Relaxed structures: V15Co

One point defect at a time was put into V15Co: V vacancy (site 2 of 7); V vacancy (site 3 of 7); V vacancy (site 4 of 7). The perfect cell has 32 atoms. Its lattice was held, and the atoms relaxed.

V15Co (Cmmm), relaxed in r2SCAN:
{"group": "Cmmm", "cell": {"a": 5.911, "b": 8.396, "c": 8.362}, "sites": [["Co", "2d", 0, 0, 0.5], ["V", "2a", 0, 0, 0], ["V", "2b", 0, 0.5, 0], ["V", "2c", 0, 0.5, 0.5], ["V", "4e", 0.25, 0.25, 0], ["V", "4f", 0.25, 0.25, 0.5], ["V", "8n", 0, 0.2513, 0.2507], ["V", "8o", 0.2498, 0.5, 0.2547]]}

V15Co (Cmmm), relaxed in r2SCAN+rVV10:
{"group": "Cmmm", "cell": {"a": 5.896, "b": 8.375, "c": 8.341}, "sites": [["Co", "2d", 0, 0, 0.5], ["V", "2a", 0, 0, 0], ["V", "2b", 0, 0.5, 0], ["V", "2c", 0, 0.5, 0.5], ["V", "4e", 0.25, 0.25, 0], ["V", "4f", 0.25, 0.25, 0.5], ["V", "8n", 0, 0.2512, 0.2507], ["V", "8o", 0.2499, 0.5, 0.2547]]}

A neutral V vacancy (site 2 of 7) in V15Co (Cmmm), 32-atom cell, relaxed in r2SCAN:
{"group": "Immm", "cell": {"a": 5.911, "b": 8.396, "c": 16.723}, "sites": [["Co", "4i", 0, 0, 0.2479], ["V", "2a", 0, 0, 0], ["V", "2c", 0, 0, 0.5], ["V", "2d", 0, 0.5, 0], ["V", "4j", 0, 0.5, 0.2509], ["V", "8k", 0.25, 0.25, 0.25], ["V", "8l", 0, 0.2452, 0.3708], ["V", "8l", 0, 0.2509, 0.1234], ["V", "8m", 0.2389, 0.5, 0.3775], ["V", "8m", 0.2487, 0.5, 0.1258], ["V", "8n", 0.244, 0.2581, 0.5]]}

A neutral V vacancy (site 2 of 7) in V15Co (Cmmm), 32-atom cell, relaxed in PBEsol:
{"group": "Immm", "cell": {"a": 5.866, "b": 8.351, "c": 16.565}, "sites": [["Co", "4i", 0, 0, 0.2479], ["V", "2a", 0, 0, 0], ["V", "2c", 0, 0, 0.5], ["V", "2d", 0, 0.5, 0], ["V", "4j", 0, 0.5, 0.2513], ["V", "8k", 0.25, 0.25, 0.25], ["V", "8l", 0, 0.2455, 0.3712], ["V", "8l", 0, 0.2499, 0.1242], ["V", "8m", 0.2412, 0.5, 0.3771], ["V", "8m", 0.2486, 0.5, 0.1259], ["V", "8n", 0.2466, 0.2553, 0.5]]}

A neutral V vacancy (site 2 of 7) in V15Co (Cmmm), 32-atom cell, relaxed in r2SCAN+rVV10:
{"group": "Immm", "cell": {"a": 5.896, "b": 8.375, "c": 16.681}, "sites": [["Co", "4i", 0, 0, 0.2479], ["V", "2a", 0, 0, 0], ["V", "2c", 0, 0, 0.5], ["V", "2d", 0, 0.5, 0], ["V", "4j", 0, 0.5, 0.2508], ["V", "8k", 0.25, 0.25, 0.25], ["V", "8l", 0, 0.2452, 0.3708], ["V", "8l", 0, 0.2508, 0.1235], ["V", "8m", 0.2387, 0.5, 0.3777], ["V", "8m", 0.2487, 0.5, 0.1258], ["V", "8n", 0.2436, 0.2585, 0.5]]}

A neutral V vacancy (site 3 of 7) in V15Co (Cmmm), 32-atom cell, relaxed in r2SCAN:
{"group": "Immm", "cell": {"a": 5.911, "b": 8.396, "c": 16.723}, "sites": [["Co", "2a", 0, 0, 0], ["Co", "2c", 0, 0, 0.5], ["V", "2b", 0, 0.5, 0.5], ["V", "4i", 0, 0, 0.2502], ["V", "4j", 0, 0.5, 0.2503], ["V", "8k", 0.25, 0.25, 0.25], ["V", "8l", 0, 0.2456, 0.3778], ["V", "8l", 0, 0.2471, 0.1265], ["V", "8m", 0.2407, 0.5, 0.1165], ["V", "8m", 0.2476, 0.5, 0.3806], ["V", "8n", 0.2415, 0.262, 0]]}

A neutral V vacancy (site 3 of 7) in V15Co (Cmmm), 32-atom cell, relaxed in PBEsol:
{"group": "Immm", "cell": {"a": 5.866, "b": 8.351, "c": 16.565}, "sites": [["Co", "2a", 0, 0, 0], ["Co", "2c", 0, 0, 0.5], ["V", "2b", 0, 0.5, 0.5], ["V", "4i", 0, 0, 0.2502], ["V", "4j", 0, 0.5, 0.2502], ["V", "8k", 0.25, 0.25, 0.25], ["V", "8l", 0, 0.2454, 0.3777], ["V", "8l", 0, 0.2468, 0.1262], ["V", "8m", 0.2406, 0.5, 0.1172], ["V", "8m", 0.2472, 0.5, 0.3802], ["V", "8n", 0.2417, 0.2614, 0]]}

A neutral V vacancy (site 3 of 7) in V15Co (Cmmm), 32-atom cell, relaxed in r2SCAN+rVV10:
{"group": "Immm", "cell": {"a": 5.896, "b": 8.375, "c": 16.681}, "sites": [["Co", "2a", 0, 0, 0], ["Co", "2c", 0, 0, 0.5], ["V", "2b", 0, 0.5, 0.5], ["V", "4i", 0, 0, 0.2503], ["V", "4j", 0, 0.5, 0.2503], ["V", "8k", 0.25, 0.25, 0.25], ["V", "8l", 0, 0.2456, 0.3777], ["V", "8l", 0, 0.2469, 0.1265], ["V", "8m", 0.2405, 0.5, 0.1164], ["V", "8m", 0.2476, 0.5, 0.3806], ["V", "8n", 0.2412, 0.2621, 0]]}

A neutral V vacancy (site 4 of 7) in V15Co (Cmmm), 32-atom cell, relaxed in r2SCAN:
{"group": "C2/m", "cell": {"a": 10.268, "b": 16.723, "c": 5.911, "beta": 125.15}, "sites": [["Co", "4e", 0.25, 0.25, 0], ["V", "2a", 0, 0, 0], ["V", "2b", 0, 0.5, 0], ["V", "2c", 0, 0, 0.5], ["V", "4f", 0.25, 0.25, 0.5], ["V", "4g", 0, 0.2517, 0], ["V", "4h", 0, 0.2515, 0.5], ["V", "4i", 0.2386, 0.5, 0.5035], ["V", "4i", 0.2388, 0.5, 0.9832], ["V", "8j", 0.0006, 0.1235, 0.2533], ["V", "8j", 0.0024, 0.3804, 0.2621], ["V", "8j", 0.2419, 0.1304, 0.2403], ["V", "8j", 0.2489, 0.3742, 0.2512]]}

A neutral V vacancy (site 4 of 7) in V15Co (Cmmm), 32-atom cell, relaxed in PBEsol:
{"group": "C2/m", "cell": {"a": 10.206, "b": 16.565, "c": 5.866, "beta": 125.08}, "sites": [["Co", "4e", 0.25, 0.25, 0], ["V", "2a", 0, 0, 0], ["V", "2b", 0, 0.5, 0], ["V", "2d", 0, 0.5, 0.5], ["V", "4f", 0.25, 0.25, 0.5], ["V", "4g", 0, 0.2484, 0], ["V", "4h", 0, 0.2484, 0.5], ["V", "4i", 0.2402, 0, 0.9866], ["V", "4i", 0.241, 0, 0.5026], ["V", "8j", 0.0001, 0.3761, 0.7476], ["V", "8j", 0.0019, 0.1205, 0.2595], ["V", "8j", 0.2428, 0.3701, 0.2416], ["V", "8j", 0.2492, 0.1259, 0.2514]]}

A neutral V vacancy (site 4 of 7) in V15Co (Cmmm), 32-atom cell, relaxed in r2SCAN+rVV10:
{"group": "C2/m", "cell": {"a": 10.242, "b": 16.681, "c": 5.896, "beta": 125.15}, "sites": [["Co", "4e", 0.25, 0.25, 0], ["V", "2a", 0, 0, 0], ["V", "2b", 0, 0.5, 0], ["V", "2d", 0, 0.5, 0.5], ["V", "4f", 0.25, 0.25, 0.5], ["V", "4g", 0, 0.2483, 0], ["V", "4h", 0, 0.2486, 0.5], ["V", "4i", 0.2382, 0, 0.5033], ["V", "4i", 0.2386, 0, 0.9824], ["V", "8j", 0.0005, 0.3766, 0.2533], ["V", "8j", 0.0022, 0.1195, 0.2622], ["V", "8j", 0.2419, 0.3696, 0.2403], ["V", "8j", 0.2489, 0.1259, 0.251]]}
